Relaxed structures: P2/c Lu2WO6(001) on Fd-3m Gd2Sn2O7(110)

2 cells of Lu2WO6(001) on 1 of Gd2Sn2O7(110), with [100] along [1-10]; the film is strained by +0.1% and −1.1% in the plane and +0.5% along its normal. The learned potential PET-MAD placed the film on the substrate, for up to three pairs of terminations. DFT then relaxed up to 6 Å on each side of the interface, with the rest of the substrate held and the rest of the film rigid, and the same atoms of each slab alone.

The interface (20 Gd, 32 Lu, 166 O, 20 Sn and 16 W atoms), relaxed in r2SCAN+rVV10:
254
Lattice="7.375 0 0 0 10.4299 0 0 0 56" pbc="T T F"
O 1.717 2.606 7.607
O 5.655 2.608 7.608
Sn 7.374 3.713 7.866
Gd 3.686 3.908 7.914
O 1.496 5.179 8.029
O 5.879 5.178 8.03
O 3.687 5.889 9.264
Gd 1.851 1.314 9.635
Gd 5.525 1.315 9.633
Sn 1.758 6.423 9.6
Sn 5.617 6.423 9.6
O 0 7.39 9.567
O 3.686 10.334 9.554
O 7.374 0.163 9.722
O 3.686 2.787 9.681
O -0.001 2.985 9.71
O 2.146 7.835 11.017
O 5.227 7.836 11.018
O 1.62 5.188 11.191
O 5.757 5.188 11.191
Gd 0 9.181 11.336
Sn 3.687 9.184 11.293
Sn 0.001 3.899 11.478
Gd 3.689 3.805 11.583
O 1.586 2.621 11.752
O 5.789 2.622 11.754
O 2.111 10.4 11.753
O 5.262 10.401 11.753
O 0 0.397 13.273
Sn 1.844 1.304 13.273
Sn 5.531 1.304 13.273
O 3.688 2.21 13.273
O 0 4.818 13.273
O 3.688 5.215 13.273
Gd 1.844 6.519 13.273
Gd 5.531 6.519 13.273
O 0 7.822 13.273
O 3.688 8.22 13.273
O 2.125 0 14.835
O 5.25 0 14.835
O 1.563 2.608 14.835
O 5.812 2.608 14.835
Sn 0 3.911 15.116
Gd 3.688 3.911 15.116
Gd 0 9.126 15.116
Sn 3.688 9.126 15.116
O 1.563 5.215 15.397
O 5.812 5.215 15.397
O 2.125 7.822 15.397
O 5.25 7.822 15.397
O 0 0 16.96
Gd 1.844 1.304 16.96
Gd 5.531 1.304 16.96
O 3.688 2.608 16.96
O 0 3.005 16.96
O 3.688 5.612 16.96
Sn 1.844 6.519 16.96
Sn 5.531 6.519 16.96
O 0 7.425 16.96
O 3.688 10.033 16.96
O 1.563 5.215 18.523
O 5.812 5.215 18.523
O 2.125 7.822 18.523
O 5.25 7.822 18.523
Sn 0 3.911 18.804
Gd 3.688 3.911 18.804
Gd 0 9.126 18.804
Sn 3.688 9.126 18.804
O 2.125 0 19.085
O 5.25 0 19.085
O 1.563 2.608 19.085
O 5.812 2.608 19.085
O 0.001 0.397 20.596
Sn 1.827 1.272 20.632
Sn 5.549 1.277 20.627
O 3.687 2.187 20.631
O 3.702 5.247 20.601
Gd 1.871 6.578 20.638
Gd 5.521 6.572 20.627
O 7.342 4.829 20.66
O 0.005 7.834 20.67
O 3.686 8.241 20.703
O 5.267 10.383 22.135
O 1.547 2.587 22.167
O 5.823 2.599 22.174
O 2.103 10.399 22.172
Gd 3.67 3.787 22.332
Sn 0.012 3.904 22.469
Gd 0.006 9.155 22.615
Sn 3.688 9.19 22.626
O 1.66 5.19 22.684
O 5.741 5.156 22.82
O 2.147 7.845 22.889
O 5.248 7.854 22.891
O 7.362 0.179 24.214
Gd 5.494 1.334 24.226
Gd 1.872 1.294 24.298
O 3.62 2.807 24.261
O 0.051 3.083 24.32
Sn 1.792 6.408 24.276
Sn 5.591 6.473 24.316
O 0.023 7.341 24.336
O 3.692 10.309 24.344
O 3.695 6.042 24.776
O 1.549 4.994 25.676
Sn 7.303 3.908 26.148
O 5.89 5.489 26.086
O 5.641 2.555 26.164
Gd 3.654 3.954 26.201
O 1.809 2.384 26.58
O 3.2 0.216 27.823
O 0.725 6.524 27.806
O 6.645 8.894 27.899
O 3.297 5.302 27.995
Lu 5.852 7.085 28.013
O 7.057 3.765 28.076
Lu 5.851 1.918 28.192
O 3.827 2.716 28.249
O 3.713 7.811 28.173
O 0.411 0.961 28.261
W 2.161 1.568 28.328
W 2.267 6.701 28.634
O 5.369 0.418 29.664
O 1.791 2.928 29.735
O 5.51 5.608 29.658
Lu 0.015 9.66 29.669
O 1.73 8.137 29.778
Lu 3.784 9.405 29.774
Lu 3.836 4.123 29.919
O 2.173 0.417 30.052
Lu 0.068 4.37 30.069
O 5.827 2.904 30.195
O 2.112 5.616 30.172
O 5.822 8.092 30.163
O 7.176 0.898 31.361
W 5.435 1.437 31.444
O 7.218 6.135 31.43
W 5.457 6.71 31.409
O 3.808 2.62 31.521
O 3.792 7.844 31.469
Lu 1.822 1.761 31.72
O 4.338 5.259 31.837
Lu 1.792 7.095 31.833
O 4.301 0.027 31.858
O 0.465 3.499 32.075
O 0.444 8.757 32.092
O 5.654 2.036 33.181
O 5.654 7.251 33.181
O 1.755 0.303 33.346
O 1.755 5.518 33.346
Lu 4.32 3.769 33.47
Lu 4.32 8.984 33.47
O 2.325 2.943 33.72
O 2.325 8.158 33.72
W 0.667 4.101 33.823
O 6.319 4.72 33.825
W 0.667 9.316 33.823
O 6.319 9.935 33.825
O 3.973 0.002 35.064
O 0.301 2.723 35.121
O 3.973 5.217 35.064
O 0.301 7.938 35.121
Lu 6.05 1.149 35.325
Lu 2.356 1.433 35.312
Lu 6.05 6.364 35.325
Lu 2.356 6.648 35.312
O 4.429 2.699 35.518
O 4.429 7.914 35.518
O 0.732 0.006 35.572
O 0.732 5.221 35.572
W 4.007 4.123 36.795
O 5.76 4.632 36.786
W 4.007 9.338 36.795
O 5.76 9.847 36.786
O 2.396 2.965 36.902
O 2.396 8.18 36.902
Lu 0.377 3.765 37.165
Lu 0.377 8.98 37.165
O 2.888 0.324 37.27
O 2.888 5.539 37.27
O 6.446 1.986 37.448
O 6.446 7.201 37.448
O 4.231 3.6 38.573
O 4.231 8.815 38.573
O 0.411 0.041 38.752
O 0.411 5.256 38.752
Lu 2.922 1.818 38.86
Lu 2.922 7.032 38.86
O 0.903 2.614 39.124
O 0.903 7.829 39.124
O 4.915 0.956 39.238
W 6.668 1.46 39.227
O 4.915 6.171 39.238
W 6.668 6.675 39.227
O 2.568 0.36 40.448
O 2.568 5.575 40.448
O 6.245 2.887 40.505
O 6.245 8.102 40.505
Lu 0.941 4.15 40.709
Lu 4.622 4.432 40.697
Lu 0.941 9.365 40.709
Lu 4.622 9.647 40.697
O 2.998 2.861 40.897
O 2.998 8.076 40.897
O 6.699 0.365 40.955
O 6.699 5.58 40.955
O 4.355 0.862 42.197
W 2.633 1.482 42.199
O 4.355 6.077 42.197
W 2.633 6.697 42.199
O 0.972 2.638 42.299
O 0.972 7.853 42.299
Lu 6.35 1.814 42.55
Lu 6.35 7.029 42.55
O 1.545 0.064 42.669
O 1.545 5.279 42.669
O 5.01 3.541 42.843
O 5.01 8.756 42.843
O 2.841 2.047 43.94
O 2.841 7.262 43.94
O 6.364 0.335 44.202
O 6.364 5.55 44.202
Lu 1.489 3.742 44.26
Lu 1.489 8.957 44.26
O 6.849 2.963 44.549
O 6.849 8.178 44.549
W 5.234 4.133 44.599
O 3.477 4.669 44.63
W 5.234 9.348 44.599
O 3.477 9.884 44.63
O 4.831 2.693 45.858
O 4.831 7.908 45.858
O 1.18 5.188 45.96
O 1.18 10.403 45.96
Lu 3.245 1.195 46.153
Lu 3.245 6.41 46.153
Lu 6.819 1.463 46.268
O 1.491 2.67 46.287
Lu 6.819 6.678 46.268
O 1.491 7.885 46.287
O 5.239 5.105 46.378
O 5.239 10.32 46.378
W 0.968 4.141 47.546
W 0.968 9.356 47.546
O 6.864 3.034 47.913
Lu 4.677 3.53 47.923
O 6.864 8.249 47.913
Lu 4.677 8.745 47.923
O 3.912 1.683 48.043
O 3.912 6.897 48.043
O 0.075 0.338 48.17
O 0.075 5.552 48.17
O 2.54 4.194 48.371
O 2.54 9.409 48.371

The strained slab of P2/c Lu2WO6(001) alone (32 Lu, 96 O and 16 W atoms), relaxed in r2SCAN+rVV10:
144
Lattice="7.375 0 0 0 10.4299 0 0 0 34.56" pbc="T T F"
O 0.727 1.316 7.041
O 0.727 6.532 7.04
O 3.204 5.205 7.19
O 3.204 10.42 7.19
O 6.775 3.833 7.295
O 6.775 9.048 7.295
Lu 5.985 2.023 7.408
Lu 5.985 7.238 7.407
O 3.816 2.514 7.464
O 3.816 7.729 7.464
W 2.325 1.407 7.82
W 2.325 6.622 7.82
O 5.444 0.437 8.928
O 5.444 5.652 8.928
O 1.803 2.897 9.055
Lu 3.859 4.092 9.062
O 1.803 8.111 9.055
Lu 3.859 9.307 9.062
Lu 0.058 4.36 9.163
Lu 0.058 9.575 9.163
O 2.15 0.375 9.405
O 5.845 2.876 9.449
O 2.15 5.59 9.404
O 5.845 8.091 9.449
O 7.214 0.902 10.65
O 7.214 6.117 10.65
W 5.443 1.424 10.696
W 5.443 6.639 10.696
O 3.826 2.58 10.758
O 3.826 7.795 10.758
Lu 1.805 1.829 11.06
O 4.342 5.194 11.1
Lu 1.805 7.044 11.06
O 4.342 10.409 11.1
O 0.455 3.512 11.351
O 0.455 8.727 11.351
O 5.663 2.01 12.452
O 5.663 7.225 12.452
O 1.764 0.278 12.617
O 1.764 5.493 12.617
Lu 4.329 3.744 12.74
Lu 4.329 8.959 12.74
O 2.334 2.917 12.991
O 2.334 8.132 12.991
W 0.676 4.075 13.093
O 6.329 4.694 13.096
W 0.676 9.29 13.093
O 6.329 9.909 13.096
O 3.983 5.191 14.334
O 3.983 10.406 14.334
O 0.311 2.697 14.392
O 0.311 7.912 14.392
Lu 6.059 1.123 14.595
Lu 2.366 1.408 14.583
Lu 6.059 6.338 14.595
Lu 2.366 6.623 14.583
O 4.439 2.674 14.789
O 0.741 5.195 14.843
O 4.439 7.888 14.789
O 0.741 10.41 14.843
W 4.017 4.097 16.066
O 5.769 4.606 16.056
W 4.017 9.312 16.066
O 5.769 9.821 16.056
O 2.405 2.939 16.172
O 2.405 8.154 16.172
Lu 0.387 3.739 16.435
Lu 0.387 8.954 16.435
O 2.897 0.298 16.54
O 2.897 5.513 16.54
O 6.455 1.96 16.719
O 6.455 7.175 16.719
O 4.24 3.574 17.843
O 4.24 8.789 17.843
O 0.42 0.016 18.023
O 0.42 5.231 18.023
Lu 2.932 1.792 18.131
Lu 2.932 7.007 18.131
O 0.912 2.588 18.395
O 0.912 7.803 18.395
O 4.925 0.93 18.508
W 6.677 1.435 18.497
O 4.925 6.145 18.508
W 6.677 6.649 18.497
O 2.577 0.335 19.718
O 2.577 5.55 19.718
O 6.254 2.861 19.775
O 6.254 8.076 19.775
Lu 0.95 4.125 19.98
Lu 4.631 4.406 19.967
Lu 0.95 9.34 19.98
Lu 4.631 9.621 19.967
O 6.708 0.34 20.225
O 3.008 2.835 20.168
O 6.708 5.555 20.225
O 3.008 8.05 20.168
O 4.364 0.836 21.467
W 2.642 1.456 21.469
O 4.364 6.051 21.467
W 2.642 6.671 21.469
O 0.981 2.612 21.57
O 0.981 7.827 21.57
Lu 6.36 1.788 21.82
Lu 6.36 7.003 21.82
O 1.554 0.038 21.939
O 1.554 5.253 21.939
O 5.02 3.516 22.113
O 5.02 8.73 22.113
O 2.85 2.022 23.21
O 2.85 7.237 23.21
O 6.373 0.309 23.472
Lu 1.499 3.716 23.53
O 6.373 5.524 23.472
Lu 1.499 8.931 23.53
O 6.859 2.937 23.819
O 6.859 8.152 23.819
W 5.244 4.108 23.869
O 3.486 4.644 23.901
W 5.244 9.323 23.869
O 3.486 9.859 23.901
O 4.84 2.668 25.128
O 4.84 7.883 25.128
O 1.19 5.163 25.231
O 1.19 10.378 25.231
Lu 3.254 1.169 25.424
Lu 3.254 6.384 25.424
Lu 6.829 1.437 25.538
Lu 6.829 6.652 25.538
O 1.5 2.645 25.557
O 5.249 5.079 25.648
O 1.5 7.86 25.557
O 5.249 10.294 25.648
W 0.977 4.116 26.816
W 0.977 9.331 26.816
O 6.873 3.008 27.183
Lu 4.686 3.504 27.194
O 6.873 8.223 27.183
Lu 4.686 8.719 27.194
O 3.921 1.657 27.313
O 3.921 6.872 27.313
O 0.085 0.312 27.441
O 0.085 5.527 27.441
O 2.549 4.169 27.642
O 2.549 9.383 27.642
